Relaxed structures from a DFT study of an In dangling bond (backed by two As and one O) near the interface of Al2O3 on In-terminated InAs(001)

They can include metastable forms and reference structures, such as a clean host or a free molecule. Learned potentials proposed many of the starting structures, and made any amorphous part.

A reaction's end (Al62As40HIn48O104, net moment 1 μB), relaxed in HSE06:
255
Lattice="12.2171 0 0 0 12.2171 0 -0.1269 -0.2775 28.9809" pbc="T T T"
In 3.318 5.48 0.037
O 10.193 10.083 0.039
In 2.715 0.203 0.326
In 9.007 6.105 0.312
In 6.335 8.778 0.504
In 6.168 3.006 0.633
In 11.973 9.053 0.581
In 9.255 11.889 0.629
As 1.415 4.216 1.45
As 4.474 7.351 1.647
As 1.498 10.608 1.802
As 10.748 1.379 1.901
As 4.421 1.494 1.873
As 7.613 4.612 2.045
As 10.613 7.387 2.035
As 7.441 10.627 1.99
In 0.074 5.827 3.231
In 3.022 8.974 3.228
In 2.876 3.015 3.341
In 9.157 2.965 3.368
In 9.072 9.036 3.389
In 0.032 12.079 3.447
In 5.92 12.157 3.444
In 5.95 6.038 3.45
As 1.509 7.445 4.797
As 1.488 1.435 4.945
As 7.573 1.427 4.871
As 10.722 4.434 4.883
As 4.435 4.465 4.921
As 7.528 7.547 4.93
As 4.464 10.502 4.875
As 10.631 10.561 4.899
In 9.106 5.965 6.348
In 12.16 8.961 6.349
In 6.022 2.931 6.401
In 2.986 12.059 6.417
In 9.074 12.084 6.412
In 12.137 2.902 6.471
In 2.964 6.004 6.469
In 6.029 9.057 6.459
As 4.518 1.372 7.934
As 7.568 4.459 7.905
As 10.615 7.465 7.913
As 1.436 10.524 7.899
As 10.578 1.39 7.962
As 1.434 4.445 7.977
As 4.534 7.504 7.978
As 7.55 10.584 7.98
In 9.078 8.989 9.443
In 3.011 9.072 9.445
In 12.116 12.043 9.427
In 2.967 2.887 9.454
In 9.047 2.932 9.473
In 6.05 5.94 9.492
In 12.074 5.918 9.497
In 6.027 12.108 9.527
As 1.483 7.472 10.864
As 1.402 1.369 10.972
As 7.533 1.453 11.049
As 4.514 4.366 10.988
As 7.578 7.464 11.013
As 10.607 10.525 10.951
As 4.469 10.605 11.041
As 10.557 4.386 11.08
In 2.94 5.925 12.406
In 0.013 9.004 12.374
In 6.011 8.999 12.492
In 9.087 12.075 12.46
In 2.927 -0.057 12.572
In 12.084 2.804 12.578
In 9.082 5.973 12.624
In 5.973 2.902 12.655
As 4.371 7.492 13.908
As 10.82 7.486 13.908
As 7.483 10.637 13.934
As 1.442 4.395 13.991
As 1.378 10.573 14.003
As 10.619 1.211 14.168
As 4.414 1.383 14.235
As 7.422 4.526 14.198
In 9.2 9.136 15.162
In 8.716 2.556 15.342
In 0 5.919 15.528
In 2.93 9.123 15.514
In 3.138 3.249 15.616
H 8.212 7.702 15.649
In 5.671 5.986 15.652
In 5.852 11.854 15.696
In 11.971 11.706 15.763
O 7.154 1.302 15.998
O 4.731 10.053 16.131
O 10.972 9.913 16.268
O 3.972 4.99 16.542
O 10.865 5.098 16.724
O 1.362 6.674 17.01
O 6.374 7.496 16.958
O 3.764 7.667 17.127
O 1.196 0.051 17.229
Al 5.153 8.725 17.222
O 8.297 9.77 17.274
O 2.329 2.588 17.424
O 8.903 2.637 17.383
O 1.733 9.586 17.454
Al 3.004 6.08 17.629
O 9.739 7.695 17.579
Al 7.949 8.035 17.583
O 11.414 1.64 17.698
Al 9.778 5.913 17.727
Al 7.211 1.316 17.762
O 8.135 5.297 17.816
Al 10.722 9.169 17.842
O 5.972 0.034 17.927
Al 0.876 1.636 17.996
Al 1.315 8.045 18.132
O 8.623 0.422 18.41
Al 1.857 11.099 18.355
Al 8.171 3.731 18.541
Al 8.656 10.921 18.525
Al 9.95 1.706 18.635
O 5.714 9.582 18.612
O 6.674 2.754 18.716
O 10.411 10.632 18.801
O 11.99 8.457 18.921
O 3.415 11.397 18.936
O 2.573 4.847 19.009
Al 5.093 11.189 18.994
Al 2.82 3.097 19.071
O 2.434 7.333 19.293
O 7.599 7.667 19.339
O 5.514 5.102 19.438
O 9.991 5.893 19.47
O 1.47 2.1 19.677
O 9.129 2.943 19.819
O 0.791 11.478 19.846
Al 6.371 6.479 19.894
Al 5.763 3.511 20.048
O 8.029 10.208 19.962
O 4.186 2.622 20.125
Al 11.208 11.478 20.125
O 10.625 0.902 20.235
O 11.499 3.452 20.224
Al 6.571 9.141 20.211
O 0.212 6.219 20.358
O 5.272 7.797 20.351
Al 11.113 5.07 20.516
Al 1.89 5.651 20.467
Al 3.56 7.871 20.536
Al 11.633 7.846 20.588
Al 9.024 6.671 20.767
O 5.563 10.752 20.768
O 9.891 8.189 20.952
Al 10.086 2.337 21.244
Al 0.579 2.762 21.179
Al 1.617 -0.114 21.344
O 7.452 6.089 21.255
O 3.001 9.376 21.252
Al 8.933 9.751 21.431
O 3.07 6.486 21.508
O 10.623 10.539 21.519
O 3.367 0.025 21.602
O 5.954 1.08 21.638
O 6.693 3.585 21.572
O 1.569 4.224 21.623
Al 4.232 1.616 21.662
O 10.117 5.605 21.863
Al 4.123 10.603 21.936
O 0.295 8.286 22.002
O 7.361 8.821 21.956
O 1.039 1.31 22.132
Al 6.612 11.735 22.234
O 8.301 11.202 22.334
O 8.83 1.739 22.395
O 0.887 10.904 22.419
O 11.318 2.732 22.528
Al 1.693 9.319 22.522
Al 7.092 2.174 22.585
Al 7.065 5.168 22.709
O 3.906 2.664 22.975
O 5.265 5.18 22.991
Al 4.005 6.408 22.976
Al 11.471 10.756 23.071
O 4.823 7.913 23.159
O 5.397 10.919 23.179
Al 9.014 0.218 23.447
Al 1.392 4.604 23.387
Al 6.531 8.17 23.404
O 10.899 0.186 23.517
O 8.496 4.458 23.504
O 0.031 5.667 23.512
Al -0.004 1.564 23.593
Al 10.313 5.265 23.627
O 3.047 10.378 23.608
O 7.173 0.611 23.772
Al 0.008 7.521 23.823
Al 4.83 3.743 23.923
O 1.794 8.235 23.878
O 2.791 5.571 24.046
O 7.214 6.64 24.009
O 6.437 2.921 24.175
O 11.545 9.406 24.195
O 1.023 3.132 24.281
O 10.4 6.928 24.323
Al 4.292 11.312 24.445
O 4.518 0.686 25.047
O 6.6 9.1 24.99
O 8.948 11.379 24.957
Al 8.318 3.654 25.072
Al 2.701 9.184 25.085
O 0.734 0.848 25.211
O 10.097 4.181 25.233
Al 6.528 1.3 25.33
O 4.53 4.569 25.54
Al 7.521 10.488 25.558
Al 3.377 5.953 25.717
O 0.334 7.54 25.717
Al 7.348 6.428 25.801
O 3.607 7.749 25.777
O 4.233 10.166 25.791
O 8.208 2.041 25.877
Al 1.317 2.436 25.861
Al 12.006 9.313 25.931
O 1.466 10.145 26.043
Al 10.486 6.975 26.067
O 7.289 4.645 26.178
Al 5.235 8.452 26.203
O 6.476 11.76 26.22
O 11.417 10.965 26.431
Al 0.734 11.784 26.441
Al 4.115 1.416 26.603
O 5.901 6.907 26.611
O 8.793 7.049 26.583
Al 9.738 11.256 26.551
O 5.655 2.278 26.661
O 2.783 2.417 26.699
Al 10.914 4.045 26.774
Al 5.682 4.071 26.773
O 0.129 3.059 26.979
O 10.738 8.502 26.961
O 8.48 10.024 26.953
O 2.289 5.673 27.076
O 11.396 5.718 27.06
Al 5.132 11.013 27.111
Al 0.755 6.618 27.193
Al 8.731 1.875 27.6
O 4.064 0.008 27.733
O 9.559 0.312 27.702
O 5.53 9.44 27.735
Al 9.155 8.659 27.836
O 9.971 3.099 27.921
O 0.999 0.395 28.004
O 5.022 4.258 28.398
O 0.94 7.615 28.551
O 7.537 1.633 28.811
In 11.951 2.112 28.83
O 8.06 7.798 28.96
